Relaxed surfaces of V2O5 (C2/c)

Miller indices refer to the conventional cell with roughly a = 12.0 Å, b = 4.7 Å, c = 5.3 Å, beta = 104.3°. A slab's termination, or an adsorbate's site, needn't be the most stable one. Unless it was free, the lattice is the bulk crystal's, which may come from another functional.

A (111) slab with H added as an adsorbate (HO60V24, net moment 1 μB), relaxed in r2SCAN+U with the first 28 atoms held:
85
Lattice="9.176 0 0 1.0477 9.7964 0 0 0 23.4836" pbc="T T F"
O 5.525 1.71 5.803
O 7.366 3.787 5.857
O 2.769 8.149 6.012
O 8.941 0.212 6.21
O 4.863 5.169 6.183
O 0.869 5.835 6.452
O 2.602 1.109 6.62
O 7.513 6.361 6.627
O 5.5 8.343 6.728
V 6.333 2.608 6.811
O 0.518 3.152 6.786
V 8.43 4.808 6.787
V 3.954 9.229 6.872
V 1.902 7.044 7.076
O 2.891 3.768 7.343
O 7.921 8.844 7.41
V 1.818 2.567 7.641
V 8.492 0.184 7.712
V 4.493 4.962 7.698
V 6.854 7.638 7.673
O 7.365 1.587 7.754
O 3.143 6.279 7.896
O 5.22 3.289 8.039
O 1.028 8.104 8.131
O 8.002 4.498 8.308
O 3.655 9.067 8.445
O 5.822 5.872 8.546
O 0.739 0.933 8.57
O 8.117 6.897 9.216
O 3.055 1.905 9.256
O 0.987 3.406 9.332
O 6.062 8.344 9.298
O 3.633 4.518 9.825
O 8.729 9.457 9.828
V 1.779 0.36 10.113
O 5.564 1.405 10.13
V 4.325 2.698 10.143
V 6.894 5.287 10.059
O 1.495 6.283 10.072
V 9.467 7.582 10.075
O 5.997 3.964 10.369
O 1.885 8.867 10.446
O 3.985 7.045 10.528
O 8.01 2.149 10.635
V 7.052 0.842 10.927
V 0.421 3.399 10.875
O 8.442 4.694 10.864
V 3.034 5.771 10.885
V 5.565 8.32 10.893
O 4.391 9.614 10.899
O 1.185 1.571 11.195
O 6.301 6.434 11.181
O 3.821 2.688 11.695
O 8.999 7.494 11.658
O 1.764 4.191 11.795
O 6.909 8.985 11.758
O 4.093 5.193 12.417
O 8.171 0.177 12.452
O 2.21 6.84 12.543
O 6.024 1.574 12.678
O 8.803 2.782 12.95
O 4.847 7.795 12.86
O 2.735 9.624 13.076
O 6.629 4.522 13.205
V 8.178 8.237 13.232
V 0.303 1.085 13.276
V 2.815 3.645 13.318
V 5.516 5.927 13.278
O 7.11 7.054 13.615
O 1.936 2.343 13.659
V 3.987 8.878 13.906
V 1.916 6.725 14.131
V 5.639 1.223 14.226
V 7.679 3.509 14.164
O 4.256 3.062 14.337
O 9.605 7.492 14.332
O 2.161 4.951 14.362
O 3.959 0.307 14.511
O 7.56 9.603 14.461
H 4.751 3.793 14.739
O 9.151 0.891 14.802
O 5.039 5.817 14.782
O 3.134 7.795 14.985
O 6.64 2.41 15.125
O 8.484 4.425 15.16
